Relaxed structures from a DFT study of Ru(EtCp)2 adsorbed on 4H-SiC(0001), with one H on each top Si atom

They can include metastable forms and reference structures, such as a clean host or a free molecule. Learned potentials proposed many of the starting structures, and made any amorphous part.

A slab (C62H42RuSi48), relaxed in r2SCAN+rVV10 with the first 36 atoms held:
153
Lattice="10.6518 0 0 -5.3259 9.2248 0 0 0 35" pbc="T T F"
H 0 0 5
H 5.326 0 5
H 2.663 1.537 5
H 7.989 1.537 5
H 0 3.075 5
H 5.326 3.075 5
H -2.663 4.612 5
H 2.663 4.612 5
H 0 6.15 5
H 5.326 6.15 5
H -2.663 7.687 5
H 2.663 7.687 5
C 0 0 6.098
C 5.326 0 6.098
C 2.663 1.537 6.098
C 7.989 1.537 6.098
C 0 3.075 6.098
C 5.326 3.075 6.098
C -2.663 4.612 6.098
C 2.663 4.612 6.098
C 0 6.15 6.098
C 5.326 6.15 6.098
C -2.663 7.687 6.098
C 2.663 7.687 6.098
Si 3.551 0 6.729
Si 8.877 0 6.729
Si 0.888 1.537 6.729
Si 6.213 1.537 6.729
Si -1.775 3.075 6.729
Si 3.551 3.075 6.729
Si 0.888 4.612 6.729
Si 6.213 4.612 6.729
Si -1.775 6.15 6.729
Si 3.551 6.15 6.729
Si -4.438 7.687 6.729
Si 0.888 7.687 6.729
C 3.551 0 8.617
C 8.877 0 8.617
C 0.888 1.538 8.617
C 6.214 1.538 8.617
C -1.775 3.075 8.617
C 3.551 3.075 8.617
C 0.887 4.613 8.617
C 6.213 4.613 8.617
C -1.775 6.15 8.617
C 3.551 6.15 8.617
C -4.438 7.688 8.617
C 0.888 7.688 8.617
Si 0 0.001 9.246
Si 5.326 0 9.246
Si 2.663 1.538 9.245
Si 7.989 1.538 9.247
Si 0 3.075 9.246
Si 5.326 3.075 9.246
Si -2.663 4.613 9.246
Si 2.663 4.613 9.246
Si 0 6.15 9.246
Si 5.326 6.15 9.246
Si -2.663 7.688 9.246
Si 2.663 7.688 9.246
C 0 0.001 11.13
C 5.326 0.001 11.129
C 2.663 1.538 11.128
C 7.989 1.538 11.131
C 0 3.075 11.13
C 5.326 3.075 11.128
C -2.663 4.614 11.129
C 2.663 4.614 11.129
C 0 6.151 11.129
C 5.326 6.151 11.129
C -2.663 7.688 11.129
C 2.663 7.688 11.129
Si 1.776 0.001 11.763
Si 7.101 0.001 11.764
Si -0.888 1.539 11.767
Si 4.438 1.538 11.764
Si 1.775 3.075 11.762
Si 7.101 3.076 11.764
Si -0.888 4.614 11.763
Si 4.439 4.613 11.762
Si -3.551 6.151 11.764
Si 1.775 6.152 11.763
Si -0.888 7.689 11.764
Si 4.438 7.688 11.764
C 1.776 0.001 13.653
C 7.1 0.001 13.656
C -0.887 1.539 13.664
C 4.438 1.539 13.657
C 1.776 3.076 13.654
C 7.1 3.077 13.655
C -0.888 4.614 13.654
C 4.439 4.614 13.653
C -3.551 6.152 13.657
C 1.774 6.152 13.656
C -0.888 7.689 13.656
C 4.438 7.688 13.655
Si 5.325 0.001 14.274
Si 2.662 1.538 14.273
Si 7.985 1.539 14.273
Si 0.002 3.081 14.273
Si 5.324 3.077 14.274
Si -2.663 4.613 14.272
Si 2.664 4.614 14.265
Si -0.002 6.152 14.273
Si 5.325 6.151 14.273
Si -2.663 7.689 14.273
Si 2.663 7.689 14.275
Si -5.323 9.223 14.272
H 5.325 0.002 15.766
H 2.656 1.533 15.763
H 7.967 1.541 15.762
H 0.016 3.099 15.764
H 5.32 3.079 15.765
H -2.663 4.612 15.763
H 2.671 4.618 15.753
H 5.322 6.149 15.764
H -0.006 6.153 15.762
H -2.664 7.692 15.765
H 2.665 7.691 15.766
H -5.31 9.205 15.761
H -0.837 1.526 17.169
H 2.453 3.319 17.504
H 2.189 5.77 17.751
H 6.998 2.903 17.892
H -1.441 4.091 17.856
H 0.561 5.126 17.965
H 3.245 0.852 18.24
C 9.812 1.421 18.242
H 6.823 4.596 18.368
C 1.341 5.726 18.437
C 2.5 2.947 18.516
H 0.964 6.744 18.558
H 5.244 8.56 18.554
C 7.26 3.637 18.657
C -1.871 3.745 18.801
C 2.919 1.638 18.905
C 10.207 0.262 18.974
C -1.256 2.432 19.165
Ru 0.848 1.927 19.527
H 6.797 3.319 19.592
H -1.618 4.497 19.554
C 2.155 3.687 19.693
C 1.749 5.127 19.775
H 2.585 5.705 20.187
C 2.837 1.557 20.328
C 10.04 0.549 20.364
C 9.54 1.883 20.479
H 0.932 5.224 20.497
C 2.361 2.815 20.811
H 3.087 0.698 20.931
H 4.929 9.102 21.18
H -1.349 2.394 21.401
H 2.196 3.076 21.846

A slab (C62H42RuSi48), relaxed in r2SCAN+rVV10 with the first 36 atoms held:
153
Lattice="10.6518 0 0 -5.3259 9.2248 0 0 0 35" pbc="T T F"
H 0 0 5
H 5.326 0 5
H 2.663 1.537 5
H 7.989 1.537 5
H 0 3.075 5
H 5.326 3.075 5
H -2.663 4.612 5
H 2.663 4.612 5
H 0 6.15 5
H 5.326 6.15 5
H -2.663 7.687 5
H 2.663 7.687 5
C 0 0 6.098
C 5.326 0 6.098
C 2.663 1.537 6.098
C 7.989 1.537 6.098
C 0 3.075 6.098
C 5.326 3.075 6.098
C -2.663 4.612 6.098
C 2.663 4.612 6.098
C 0 6.15 6.098
C 5.326 6.15 6.098
C -2.663 7.687 6.098
C 2.663 7.687 6.098
Si 3.551 0 6.729
Si 8.877 0 6.729
Si 0.888 1.537 6.729
Si 6.213 1.537 6.729
Si -1.775 3.075 6.729
Si 3.551 3.075 6.729
Si 0.888 4.612 6.729
Si 6.213 4.612 6.729
Si -1.775 6.15 6.729
Si 3.551 6.15 6.729
Si -4.438 7.687 6.729
Si 0.888 7.687 6.729
C 3.551 -0.001 8.617
C 8.877 -0.001 8.617
C 0.888 1.537 8.617
C 6.214 1.537 8.617
C -1.775 3.074 8.617
C 3.551 3.074 8.617
C 0.888 4.612 8.617
C 6.214 4.612 8.617
C -1.775 6.149 8.617
C 3.551 6.149 8.617
C -4.438 7.687 8.617
C 0.888 7.686 8.617
Si 0.001 -0.001 9.246
Si 2.663 1.537 9.246
Si 7.989 1.536 9.246
Si 0 3.074 9.246
Si 5.326 3.074 9.246
Si -2.663 4.612 9.246
Si 2.663 4.612 9.245
Si 0 6.149 9.246
Si 5.326 6.149 9.245
Si -2.663 7.687 9.246
Si 2.663 7.687 9.246
Si 0 9.224 9.246
C 2.663 1.536 11.129
C 7.989 1.536 11.129
C 0 3.074 11.13
C 5.326 3.074 11.129
C -2.663 4.611 11.129
C 2.663 4.611 11.129
C 0 6.148 11.13
C 5.326 6.149 11.128
C -2.663 7.686 11.13
C 2.663 7.686 11.129
C -5.325 9.224 11.129
C 0 9.223 11.13
Si 4.438 1.535 11.764
Si 9.764 1.535 11.764
Si 1.776 3.074 11.764
Si 7.102 3.073 11.762
Si -0.888 4.611 11.765
Si 4.438 4.612 11.762
Si -3.551 6.149 11.763
Si 1.776 6.149 11.764
Si -0.888 7.686 11.765
Si 4.438 7.686 11.763
Si -3.55 9.223 11.765
Si 1.775 9.224 11.765
C 4.438 1.534 13.656
C 9.764 1.535 13.656
C 1.777 3.073 13.656
C 7.102 3.073 13.653
C -0.888 4.609 13.658
C 4.438 4.612 13.654
C -3.551 6.149 13.655
C 1.776 6.148 13.656
C -0.887 7.686 13.657
C 4.439 7.686 13.654
C -3.55 9.223 13.659
C 1.775 9.224 13.658
Si 2.664 1.536 14.275
Si 7.988 1.537 14.275
Si 0.001 3.071 14.271
Si 5.326 3.074 14.263
Si 2.664 4.611 14.274
Si 7.986 4.611 14.274
Si 0.001 6.148 14.271
Si 5.326 6.149 14.271
Si -2.663 7.684 14.274
Si 2.664 7.686 14.274
Si 0.001 9.223 14.276
Si 5.325 9.222 14.274
H 2.666 1.538 15.766
H 7.987 1.542 15.767
H 0.009 3.06 15.761
H 5.324 3.073 15.751
H 2.665 4.611 15.766
H 7.973 4.613 15.765
H 0.002 6.148 15.76
H 5.322 6.153 15.761
H -2.661 7.681 15.766
H 2.669 7.686 15.764
H 0 9.221 15.768
H 5.324 9.221 15.765
H -0.944 4.446 17.307
H 5.901 4.392 17.446
H 5.268 2.081 17.755
H 1.519 6.295 17.814
H -0.846 7.193 17.787
H 6.513 6.954 18.013
H 1.476 8.03 18.146
C -0.979 4.459 18.385
C 6 4.812 18.435
H 6.843 1.786 18.498
C 1.182 7.05 18.528
C 5.765 1.768 18.676
C 6.326 6.172 18.734
C -0.334 6.964 18.728
H 5.463 0.739 18.875
H 9.209 2.329 18.907
C -1.247 3.341 19.232
C -0.751 5.61 19.205
H 1.711 6.875 19.468
H -0.661 7.717 19.451
Ru -2.775 4.872 19.552
C 5.824 4.103 19.666
C 5.394 2.68 19.839
H 4.306 2.659 19.977
C 6.357 6.311 20.154
C -1.186 3.793 20.585
C -0.876 5.188 20.567
C 6.051 5.038 20.725
H -4.078 7.218 20.698
H 5.825 2.295 20.768
H -0.756 5.825 21.432
H -1.341 3.187 21.464
H 5.993 4.812 21.78

A slab (C62H42RuSi48), relaxed in r2SCAN+rVV10 with the first 36 atoms held:
153
Lattice="10.6518 0 0 -5.3259 9.2248 0 0 0 35" pbc="T T F"
H 0 0 5
H 5.326 0 5
H 2.663 1.537 5
H 7.989 1.537 5
H 0 3.075 5
H 5.326 3.075 5
H -2.663 4.612 5
H 2.663 4.612 5
H 0 6.15 5
H 5.326 6.15 5
H -2.663 7.687 5
H 2.663 7.687 5
C 0 0 6.098
C 5.326 0 6.098
C 2.663 1.537 6.098
C 7.989 1.537 6.098
C 0 3.075 6.098
C 5.326 3.075 6.098
C -2.663 4.612 6.098
C 2.663 4.612 6.098
C 0 6.15 6.098
C 5.326 6.15 6.098
C -2.663 7.687 6.098
C 2.663 7.687 6.098
Si 3.551 0 6.729
Si 8.877 0 6.729
Si 0.888 1.537 6.729
Si 6.213 1.537 6.729
Si -1.775 3.075 6.729
Si 3.551 3.075 6.729
Si 0.888 4.612 6.729
Si 6.213 4.612 6.729
Si -1.775 6.15 6.729
Si 3.551 6.15 6.729
Si -4.438 7.687 6.729
Si 0.888 7.687 6.729
C 3.551 0 8.617
C 8.877 0 8.617
C 0.888 1.537 8.617
C 6.214 1.537 8.617
C -1.775 3.075 8.617
C 3.551 3.075 8.617
C 0.888 4.612 8.617
C 6.214 4.612 8.617
C -1.775 6.15 8.617
C 3.551 6.15 8.617
C -4.438 7.687 8.617
C 0.888 7.687 8.617
Si 0 0 9.246
Si 5.326 0 9.246
Si 2.663 1.537 9.246
Si 7.989 1.537 9.245
Si 0 3.075 9.246
Si 5.326 3.074 9.246
Si -2.663 4.612 9.246
Si 2.663 4.612 9.246
Si 0 6.15 9.246
Si 5.326 6.15 9.246
Si -2.663 7.687 9.246
Si 2.663 7.687 9.245
C 0 -0.001 11.13
C 5.326 -0.001 11.13
C 2.663 1.537 11.129
C 7.989 1.537 11.129
C 0 3.075 11.129
C 5.326 3.074 11.129
C -2.663 4.612 11.129
C 2.663 4.612 11.129
C 0 6.15 11.129
C 5.326 6.149 11.129
C -2.663 7.687 11.13
C 2.664 7.687 11.129
Si 1.775 0 11.765
Si 7.103 0 11.762
Si -0.888 1.537 11.764
Si 4.438 1.537 11.764
Si 1.775 3.075 11.762
Si 7.102 3.074 11.764
Si -0.888 4.612 11.765
Si 4.439 4.612 11.763
Si -3.551 6.149 11.764
Si 1.775 6.15 11.763
Si -0.888 7.687 11.765
Si 4.439 7.686 11.764
C 1.775 0 13.657
C 7.104 0 13.653
C -0.888 1.537 13.656
C 4.438 1.537 13.657
C 1.774 3.075 13.653
C 7.102 3.074 13.657
C -0.888 4.612 13.658
C 4.439 4.611 13.655
C 7.1 6.148 13.655
C 1.775 6.151 13.655
C -0.888 7.687 13.658
C 4.439 7.686 13.658
Si 0 -0.001 14.274
Si 5.33 0 14.27
Si 2.662 1.54 14.273
Si 7.989 1.537 14.273
Si 0 3.074 14.273
Si 5.326 3.074 14.274
Si -2.664 4.612 14.274
Si 2.663 4.613 14.266
Si 0 6.15 14.276
Si 5.326 6.148 14.275
Si -2.665 7.685 14.271
Si 2.663 7.687 14.273
H 5.353 0.004 15.758
H 7.987 1.535 15.765
H 2.657 1.555 15.764
H -0.001 3.071 15.763
H 5.328 3.069 15.764
H 2.662 4.617 15.755
H 7.986 4.613 15.766
H 5.324 6.144 15.766
H 0.002 6.151 15.767
H -2.675 7.674 15.76
H 2.661 7.687 15.764
H -5.326 9.224 15.765
H -1.671 9.2 17.171
H 3.729 3.719 17.522
H 1.472 4.697 17.797
H 1.139 0.703 17.9
H -4.227 7.415 17.913
H 1.232 2.962 17.999
H 6.274 3.19 18.228
C -1.562 9.139 18.241
H 4.866 8.085 18.408
C 4.086 3.57 18.529
C 1.097 3.933 18.48
H 0.632 8.773 18.516
H 0.028 4.106 18.613
C 5.918 7.997 18.687
C 1.243 0.15 18.838
C 5.436 3.289 18.902
C -0.346 8.91 18.952
C 2.693 0.041 19.183
Ru 4.172 1.625 19.53
H 0.72 0.729 19.605
H 5.978 7.428 19.618
C 3.284 3.628 19.715
C 1.832 3.982 19.812
H 1.745 4.992 20.233
C 5.481 3.171 20.324
C -0.656 8.897 20.347
H 1.352 3.314 20.534
C -2.063 9.115 20.487
C 4.157 3.373 20.822
H 6.358 2.963 20.917
H 0.047 8.75 21.152
H -2.609 9.154 21.418
H 3.859 3.352 21.86

A slab (C62H42RuSi48), relaxed in r2SCAN+rVV10 with the first 36 atoms held:
153
Lattice="10.6518 0 0 -5.3259 9.2248 0 0 0 35" pbc="T T F"
H 0 0 5
H 5.326 0 5
H 2.663 1.537 5
H 7.989 1.537 5
H 0 3.075 5
H 5.326 3.075 5
H -2.663 4.612 5
H 2.663 4.612 5
H 0 6.15 5
H 5.326 6.15 5
H -2.663 7.687 5
H 2.663 7.687 5
C 0 0 6.098
C 5.326 0 6.098
C 2.663 1.537 6.098
C 7.989 1.537 6.098
C 0 3.075 6.098
C 5.326 3.075 6.098
C -2.663 4.612 6.098
C 2.663 4.612 6.098
C 0 6.15 6.098
C 5.326 6.15 6.098
C -2.663 7.687 6.098
C 2.663 7.687 6.098
Si 3.551 0 6.729
Si 8.877 0 6.729
Si 0.888 1.537 6.729
Si 6.213 1.537 6.729
Si -1.775 3.075 6.729
Si 3.551 3.075 6.729
Si 0.888 4.612 6.729
Si 6.213 4.612 6.729
Si -1.775 6.15 6.729
Si 3.551 6.15 6.729
Si -4.438 7.687 6.729
Si 0.888 7.687 6.729
C 3.551 0 8.617
C 8.877 0 8.617
C 0.888 1.537 8.617
C 6.214 1.537 8.617
C -1.775 3.075 8.617
C 3.551 3.075 8.617
C 0.888 4.612 8.617
C 6.214 4.612 8.617
C -1.775 6.15 8.617
C 3.551 6.15 8.617
C -4.438 7.687 8.617
C 0.888 7.687 8.617
Si 0 0 9.246
Si 5.326 0 9.246
Si 2.663 1.538 9.246
Si 7.989 1.537 9.246
Si 0 3.075 9.246
Si 5.326 3.075 9.246
Si -2.663 4.612 9.245
Si 2.663 4.612 9.246
Si 5.326 6.15 9.246
Si 0 6.15 9.247
Si -2.662 7.687 9.246
Si 2.663 7.687 9.246
C 0 0 11.129
C 5.326 0 11.13
C 2.663 1.538 11.129
C 7.989 1.537 11.129
C 0 3.075 11.13
C 5.326 3.075 11.129
C -2.663 4.612 11.128
C 2.663 4.612 11.13
C 0 6.15 11.131
C 5.326 6.15 11.129
C -2.662 7.687 11.13
C 2.663 7.687 11.13
Si 1.775 0 11.762
Si 7.102 0 11.764
Si -0.888 1.537 11.764
Si 4.438 1.538 11.764
Si 1.775 3.075 11.765
Si 7.102 3.075 11.763
Si -0.888 4.613 11.765
Si 4.438 4.613 11.764
Si -3.551 6.149 11.763
Si 1.776 6.15 11.766
Si -0.887 7.688 11.767
Si 4.438 7.687 11.765
C 1.774 0 13.653
C 7.102 0 13.655
C -0.888 1.537 13.657
C 4.438 1.539 13.655
C 1.775 3.075 13.658
C 7.103 3.075 13.655
C -0.888 4.613 13.657
C 4.438 4.613 13.656
C 1.776 6.15 13.659
C 7.1 6.148 13.653
C -0.888 7.689 13.662
C 4.438 7.688 13.658
Si 0.001 0 14.274
Si 5.328 0.004 14.274
Si 2.663 1.535 14.272
Si 7.989 1.538 14.273
Si -0.001 3.075 14.274
Si 5.328 3.076 14.271
Si -2.663 4.612 14.273
Si 2.664 4.612 14.274
Si 0 6.149 14.277
Si 5.326 6.149 14.274
Si -2.667 7.686 14.268
Si 2.663 7.688 14.274
H 0.005 0.001 15.766
H 5.341 0.025 15.764
H 2.66 1.522 15.762
H 7.987 1.537 15.764
H -0.007 3.074 15.764
H 5.337 3.081 15.76
H 2.668 4.611 15.766
H 7.987 4.613 15.764
H 0.002 6.145 15.768
H 5.328 6.148 15.764
H -2.69 7.683 15.756
H 2.661 7.691 15.766
H -1.096 7.992 17.24
H 3.832 2.531 17.483
H 1.548 3.318 17.765
H -3.699 8.544 17.901
H 1.391 1.58 18.026
H 7.117 6.045 17.96
H 6.431 2.279 18.149
C -1.014 7.989 18.315
C 4.222 2.451 18.486
C 1.218 2.559 18.478
H 5.507 6.578 18.454
H 0.143 2.685 18.62
C 6.564 6.591 18.728
H 1.197 7.845 18.654
C 5.6 2.316 18.838
C -3.563 8.023 18.854
C 0.199 7.906 19.062
C -2.116 8.053 19.227
Ru 4.521 0.556 19.544
H -4.147 8.572 19.599
C 3.44 2.467 19.686
H 6.678 6.046 19.667
C 1.964 2.691 19.799
H 1.796 3.698 20.203
C 5.682 2.25 20.262
C -0.145 7.917 20.449
H 1.551 1.997 20.537
C -1.568 8.005 20.548
H 6.586 2.149 20.843
C 4.353 2.335 20.781
H 0.548 7.868 21.275
H -2.14 8.03 21.465
H 4.078 2.319 21.826

The free adsorbate (C14H18Ru), relaxed in r2SCAN+rVV10:
33
C14H18Ru
Ru -0.243 0.154 0.551
C -2.024 0.305 -0.692
C -2.263 -0.656 0.344
C -2.644 -2.093 0.171
C -2.075 -2.741 -1.085
C -2.151 0.036 1.593
C -1.844 1.406 1.331
C -1.765 1.573 -0.085
H -2.035 0.107 -1.752
H -2.317 -2.647 1.056
H -3.738 -2.167 0.153
H -2.457 -2.261 -1.987
H -2.345 -3.797 -1.135
H -0.987 -2.658 -1.098
H -2.281 -0.411 2.567
H -1.701 2.178 2.071
H -1.551 2.493 -0.606
C 1.486 -0.551 -0.566
C 1.747 0.774 -0.089
C 2.112 1.96 -0.923
C 3.621 2.047 -1.163
C 1.705 0.723 1.342
C 1.41 -0.617 1.741
C 1.277 -1.407 0.558
H 1.456 -0.846 -1.605
H 1.587 1.902 -1.88
H 1.762 2.87 -0.428
H 3.984 1.155 -1.676
H 4.159 2.127 -0.217
H 3.873 2.917 -1.772
H 1.866 1.562 2.003
H 1.312 -0.971 2.755
H 1.065 -2.465 0.524
